Relaxed structures from a DFT study of SiClF3 adsorbed on Si-terminated C54-TiSi2(111)

They can include metastable forms and reference structures, such as a clean host or a free molecule. Learned potentials proposed many of the starting structures, and made any amorphous part.

A slab (ClF3Si49Ti24), relaxed in rev-vdW-DF2 with the first 30 atoms held:
77
Lattice="11.8869 0 0 -3.2621 11.4608 0 0 0 25" pbc="T T F"
Si 0.07 2.651 6
Si 6.014 2.651 6
Si 2.945 6.471 6
Si 8.889 6.471 6
Si -0.123 10.292 6
Si 5.82 10.292 6
Si 3.042 1.896 6.934
Si 8.986 1.896 6.934
Si -0.026 5.716 6.934
Si 5.917 5.716 6.934
Si 2.849 9.536 6.934
Si 8.792 9.536 6.934
Ti 5.072 0.384 7.256
Ti 11.016 0.384 7.256
Ti 2.004 4.204 7.256
Ti 7.947 4.204 7.256
Ti -1.065 8.024 7.256
Ti 4.879 8.024 7.256
Ti -0.968 3.448 8.19
Ti 4.975 3.448 8.19
Ti 1.907 7.269 8.19
Ti 7.85 7.269 8.19
Ti -1.162 11.089 8.19
Ti 4.782 11.089 8.19
Si 1.062 1.936 8.512
Si 7.005 1.936 8.512
Si 3.937 5.757 8.512
Si 9.88 5.757 8.512
Si 0.868 9.577 8.512
Si 6.812 9.577 8.512
Si 3.997 1.212 9.458
Si 9.941 1.211 9.458
Si 0.928 5.032 9.458
Si 6.873 5.031 9.458
Si -2.14 8.851 9.458
Si 3.803 8.851 9.458
Si 2.918 3.453 9.732
Si 8.864 3.453 9.735
Si -0.148 7.273 9.735
Si 5.795 7.273 9.735
Si 2.727 11.093 9.736
Si 8.67 11.093 9.735
Si -0.05 2.703 10.537
Si 5.896 2.704 10.539
Si 2.826 6.523 10.539
Si 8.77 6.523 10.539
Si -0.243 10.344 10.537
Si 5.701 10.343 10.539
Ti 1.992 1.184 11.128
Ti 7.936 1.184 11.128
Ti -1.076 5.004 11.128
Ti 4.867 5.005 11.127
Ti 1.798 8.825 11.128
Ti 7.742 8.825 11.128
Ti 4.925 0.449 11.9
Ti 10.868 0.449 11.899
Ti 1.856 4.269 11.899
Ti 7.8 4.27 11.899
Ti -1.212 8.089 11.9
Ti 4.731 8.09 11.9
Si 3.813 2.753 12.245
Si 9.75 2.751 12.263
Si 0.74 6.571 12.262
Si 6.682 6.572 12.262
Si -2.329 10.393 12.262
Si 3.614 10.391 12.262
Si 0.198 2.606 12.896
Si 6.146 2.606 12.898
Si 3.076 6.423 12.898
Si 9.018 6.427 12.898
Si 0.006 10.243 12.895
Si 5.949 10.247 12.898
F 1.915 0.997 15.578
F 3.242 3.188 15.766
F 4.465 0.934 15.88
Si 3.143 1.699 16.282
Cl 2.903 1.669 18.28

A slab (ClF3Si49Ti24), relaxed in rev-vdW-DF2 with the first 30 atoms held:
77
Lattice="11.8869 0 0 -3.2621 11.4608 0 0 0 25" pbc="T T F"
Si 0.07 2.651 6
Si 6.014 2.651 6
Si 2.945 6.471 6
Si 8.889 6.471 6
Si -0.123 10.292 6
Si 5.82 10.292 6
Si 3.042 1.896 6.934
Si 8.986 1.896 6.934
Si -0.026 5.716 6.934
Si 5.917 5.716 6.934
Si 2.849 9.536 6.934
Si 8.792 9.536 6.934
Ti 5.072 0.384 7.256
Ti 11.016 0.384 7.256
Ti 2.004 4.204 7.256
Ti 7.947 4.204 7.256
Ti -1.065 8.024 7.256
Ti 4.879 8.024 7.256
Ti -0.968 3.448 8.19
Ti 4.975 3.448 8.19
Ti 1.907 7.269 8.19
Ti 7.85 7.269 8.19
Ti -1.162 11.089 8.19
Ti 4.782 11.089 8.19
Si 1.062 1.936 8.512
Si 7.005 1.936 8.512
Si 3.937 5.757 8.512
Si 9.88 5.757 8.512
Si 0.868 9.577 8.512
Si 6.812 9.577 8.512
Si 3.997 1.211 9.457
Si 9.94 1.211 9.459
Si 0.929 5.032 9.459
Si 6.872 5.031 9.458
Si -2.14 8.851 9.458
Si 3.804 8.852 9.458
Si 2.92 3.452 9.734
Si 8.863 3.453 9.735
Si -0.148 7.273 9.736
Si 5.795 7.273 9.736
Si 2.727 11.093 9.735
Si 8.67 11.093 9.736
Si -0.05 2.703 10.536
Si 5.894 2.703 10.538
Si 2.826 6.523 10.537
Si 8.769 6.523 10.538
Si -0.243 10.343 10.539
Si 5.701 10.343 10.539
Ti 1.991 1.184 11.124
Ti 7.935 1.184 11.129
Ti -1.076 5.005 11.129
Ti 4.867 5.005 11.126
Ti 1.798 8.825 11.128
Ti 7.742 8.825 11.128
Ti 4.926 0.451 11.898
Ti 10.869 0.451 11.9
Ti 1.855 4.272 11.897
Ti 7.798 4.271 11.899
Ti -1.213 8.091 11.9
Ti 4.731 8.092 11.899
Si 3.804 2.753 12.254
Si 9.748 2.752 12.263
Si 0.737 6.573 12.265
Si 6.68 6.572 12.264
Si -2.33 10.394 12.264
Si 3.613 10.392 12.263
Si 0.196 2.611 12.894
Si 6.137 2.612 12.898
Si 3.072 6.43 12.896
Si 9.015 6.428 12.897
Si 0.005 10.249 12.898
Si 5.948 10.249 12.898
F 4.31 4.109 15.761
Cl 2.719 1.61 15.862
F 1.764 4.415 15.884
Si 2.977 3.536 16.386
F 3.07 3.669 17.956

A slab (ClF3Si49Ti24), relaxed in rev-vdW-DF2 with the first 30 atoms held:
77
Lattice="11.8869 0 0 -3.2621 11.4608 0 0 0 25" pbc="T T F"
Si 0.07 2.651 6
Si 6.014 2.651 6
Si 2.945 6.471 6
Si 8.889 6.471 6
Si -0.123 10.292 6
Si 5.82 10.292 6
Si 3.042 1.896 6.934
Si 8.986 1.896 6.934
Si -0.026 5.716 6.934
Si 5.917 5.716 6.934
Si 2.849 9.536 6.934
Si 8.792 9.536 6.934
Ti 5.072 0.384 7.256
Ti 11.016 0.384 7.256
Ti 2.004 4.204 7.256
Ti 7.947 4.204 7.256
Ti -1.065 8.024 7.256
Ti 4.879 8.024 7.256
Ti -0.968 3.448 8.19
Ti 4.975 3.448 8.19
Ti 1.907 7.269 8.19
Ti 7.85 7.269 8.19
Ti -1.162 11.089 8.19
Ti 4.782 11.089 8.19
Si 1.062 1.936 8.512
Si 7.005 1.936 8.512
Si 3.937 5.757 8.512
Si 9.88 5.757 8.512
Si 0.868 9.577 8.512
Si 6.812 9.577 8.512
Si 3.997 1.211 9.458
Si 9.94 1.211 9.458
Si 0.929 5.031 9.458
Si 6.872 5.032 9.458
Si -2.139 8.852 9.458
Si 3.803 8.852 9.458
Si 2.92 3.452 9.735
Si 8.863 3.453 9.736
Si -0.148 7.273 9.736
Si 5.793 7.274 9.732
Si 2.727 11.094 9.735
Si 8.67 11.093 9.735
Si -0.049 2.702 10.538
Si 5.894 2.703 10.537
Si 2.825 6.523 10.536
Si 8.771 6.524 10.539
Si -0.242 10.343 10.539
Si 5.7 10.343 10.539
Ti 1.993 1.184 11.128
Ti 7.935 1.184 11.128
Ti -1.076 5.004 11.128
Ti 4.866 5.005 11.128
Ti 1.799 8.824 11.128
Ti 7.742 8.825 11.127
Ti 4.925 0.449 11.9
Ti 10.868 0.449 11.9
Ti 1.856 4.269 11.899
Ti 7.8 4.269 11.901
Ti -1.212 8.091 11.899
Ti 4.731 8.089 11.899
Si 6.689 6.574 12.244
Si 3.808 2.752 12.261
Si 9.751 2.751 12.262
Si 0.736 6.571 12.263
Si -2.33 10.392 12.262
Si 3.614 10.391 12.262
Si 0.199 2.607 12.898
Si 6.143 2.602 12.895
Si 3.071 6.427 12.894
Si 9.021 6.426 12.899
Si 0.005 10.247 12.898
Si 5.95 10.244 12.898
F 4.71 4.815 15.563
F 6.013 7.021 15.752
F 7.257 4.78 15.89
Si 5.924 5.534 16.275
Cl 5.663 5.513 18.27

A slab (ClF3Si49Ti24), relaxed in rev-vdW-DF2 with the first 30 atoms held:
77
Lattice="11.8869 0 0 -3.2621 11.4608 0 0 0 25" pbc="T T F"
Si 0.07 2.651 6
Si 6.014 2.651 6
Si 2.945 6.471 6
Si 8.889 6.471 6
Si -0.123 10.292 6
Si 5.82 10.292 6
Si 3.042 1.896 6.934
Si 8.986 1.896 6.934
Si -0.026 5.716 6.934
Si 5.917 5.716 6.934
Si 2.849 9.536 6.934
Si 8.792 9.536 6.934
Ti 5.072 0.384 7.256
Ti 11.016 0.384 7.256
Ti 2.004 4.204 7.256
Ti 7.947 4.204 7.256
Ti -1.065 8.024 7.256
Ti 4.879 8.024 7.256
Ti -0.968 3.448 8.19
Ti 4.975 3.448 8.19
Ti 1.907 7.269 8.19
Ti 7.85 7.269 8.19
Ti -1.162 11.089 8.19
Ti 4.782 11.089 8.19
Si 1.062 1.936 8.512
Si 7.005 1.936 8.512
Si 3.937 5.757 8.512
Si 9.88 5.757 8.512
Si 0.868 9.577 8.512
Si 6.812 9.577 8.512
Si 3.997 1.211 9.458
Si 9.941 1.212 9.459
Si 0.929 5.031 9.458
Si 6.872 5.031 9.458
Si -2.14 8.851 9.457
Si 3.804 8.851 9.459
Si 2.92 3.453 9.736
Si 8.864 3.453 9.736
Si -0.148 7.273 9.735
Si 5.795 7.272 9.735
Si 2.726 11.094 9.736
Si 8.67 11.093 9.734
Si -0.049 2.703 10.537
Si 5.894 2.702 10.538
Si 2.826 6.523 10.539
Si 8.769 6.523 10.539
Si -0.243 10.343 10.538
Si 5.7 10.343 10.535
Ti 1.992 1.184 11.127
Ti 7.936 1.184 11.129
Ti -1.076 5.004 11.128
Ti 4.867 5.004 11.128
Ti 1.798 8.824 11.128
Ti 7.74 8.824 11.124
Ti 4.923 0.45 11.9
Ti 10.867 0.452 11.897
Ti 1.857 4.271 11.899
Ti 7.799 4.271 11.9
Ti -1.212 8.091 11.899
Ti 4.731 8.091 11.899
Si 3.806 2.752 12.264
Si 9.749 2.752 12.266
Si 0.738 6.572 12.263
Si 6.682 6.573 12.264
Si -2.333 10.393 12.254
Si 3.611 10.392 12.263
Si 0.198 2.609 12.896
Si 6.141 2.607 12.898
Si 3.073 6.429 12.898
Si 9.018 6.427 12.898
Si 5.946 10.249 12.893
Si 0.001 10.25 12.898
F 1.466 0.26 15.779
F 10.811 0.604 15.831
Cl 8.463 9.243 15.875
Si -3.153 11.175 16.377
F -3.1 11.33 17.947

A slab (ClF3Si49Ti24), relaxed in rev-vdW-DF2 with the first 30 atoms held:
77
Lattice="11.8869 0 0 -3.2621 11.4608 0 0 0 25" pbc="T T F"
Si 0.07 2.651 6
Si 6.014 2.651 6
Si 2.945 6.471 6
Si 8.889 6.471 6
Si -0.123 10.292 6
Si 5.82 10.292 6
Si 3.042 1.896 6.934
Si 8.986 1.896 6.934
Si -0.026 5.716 6.934
Si 5.917 5.716 6.934
Si 2.849 9.536 6.934
Si 8.792 9.536 6.934
Ti 5.072 0.384 7.256
Ti 11.016 0.384 7.256
Ti 2.004 4.204 7.256
Ti 7.947 4.204 7.256
Ti -1.065 8.024 7.256
Ti 4.879 8.024 7.256
Ti -0.968 3.448 8.19
Ti 4.975 3.448 8.19
Ti 1.907 7.269 8.19
Ti 7.85 7.269 8.19
Ti -1.162 11.089 8.19
Ti 4.782 11.089 8.19
Si 1.062 1.936 8.512
Si 7.005 1.936 8.512
Si 3.937 5.757 8.512
Si 9.88 5.757 8.512
Si 0.868 9.577 8.512
Si 6.812 9.577 8.512
Si 3.997 1.212 9.458
Si 9.941 1.211 9.458
Si 0.928 5.032 9.458
Si 6.873 5.031 9.458
Si -2.14 8.851 9.458
Si 3.803 8.851 9.458
Si 2.918 3.453 9.732
Si 8.864 3.453 9.736
Si -0.148 7.273 9.735
Si 5.795 7.273 9.735
Si 2.726 11.093 9.736
Si 8.67 11.093 9.735
Si -0.05 2.703 10.537
Si 5.896 2.704 10.539
Si 2.825 6.523 10.539
Si 8.77 6.523 10.539
Si -0.243 10.344 10.537
Si 5.701 10.343 10.538
Ti 1.991 1.184 11.128
Ti 7.936 1.184 11.128
Ti -1.076 5.004 11.128
Ti 4.867 5.005 11.127
Ti 1.798 8.825 11.128
Ti 7.742 8.825 11.128
Ti 4.925 0.449 11.901
Ti 10.868 0.449 11.899
Ti 1.856 4.269 11.899
Ti 7.8 4.27 11.899
Ti -1.212 8.089 11.9
Ti 4.731 8.09 11.9
Si 3.813 2.753 12.245
Si 9.749 2.751 12.263
Si 0.74 6.571 12.262
Si 6.682 6.572 12.262
Si -2.329 10.393 12.262
Si 3.614 10.391 12.262
Si 0.197 2.606 12.895
Si 6.146 2.606 12.899
Si 3.076 6.423 12.898
Si 9.017 6.427 12.898
Si 0.006 10.243 12.895
Si 5.949 10.248 12.898
F 1.874 0.973 15.574
F 3.172 3.181 15.765
F 4.423 0.942 15.884
Si 3.09 1.691 16.281
Cl 2.844 1.659 18.279
